Relaxed point defects in Ta3Re (Immm)

Each is one defect in a periodic cell, named by the atoms that it adds and removes. Nearby atoms may have rearranged, and its site needn't be the most stable one. Unless it was free, the lattice is the bulk crystal's, which may come from another functional.

One interstitial H atom (HRe8Ta24), relaxed in PBEsol with the lattice free:
33
Lattice="0 9.0639 -0.0017 6.4226 13.5959 -0.0026 0 -4.5302 -9.2248" pbc="T T T"
H 3.234 8.556 -7.516
Ta 0.03 -2.245 -7.002
Ta 0.015 2.287 -7.003
Ta 3.234 6.763 -6.987
Ta 3.234 11.351 -7.006
Ta 1.627 4.537 -6.865
Ta 4.886 9.096 -6.851
Ta 4.842 13.601 -6.867
Ta 1.582 0.032 -6.849
Re 0.02 0.018 -4.625
Ta 1.628 2.282 -4.628
Re 0.026 4.55 -4.626
Ta 1.63 6.814 -4.627
Re 3.234 9.08 -4.62
Ta 4.84 11.346 -4.63
Re 3.234 13.608 -4.638
Ta 4.838 15.878 -4.629
Ta 1.625 4.546 -2.403
Ta 1.629 9.08 -2.392
Ta 4.839 9.08 -2.392
Ta 4.843 13.61 -2.405
Ta 0.021 2.28 -2.257
Ta 0.025 6.812 -2.258
Ta 3.234 6.814 -2.262
Ta 3.234 11.343 -2.259
Ta 3.234 13.624 -0.083
Ta 0.017 4.546 -0.021
Re 1.627 6.814 -0.019
Ta 0.028 9.078 -0.021
Ta 3.234 9.075 -0.018
Re 1.621 11.337 -0.025
Re 4.847 11.337 -0.025
Re 4.841 15.878 -0.021
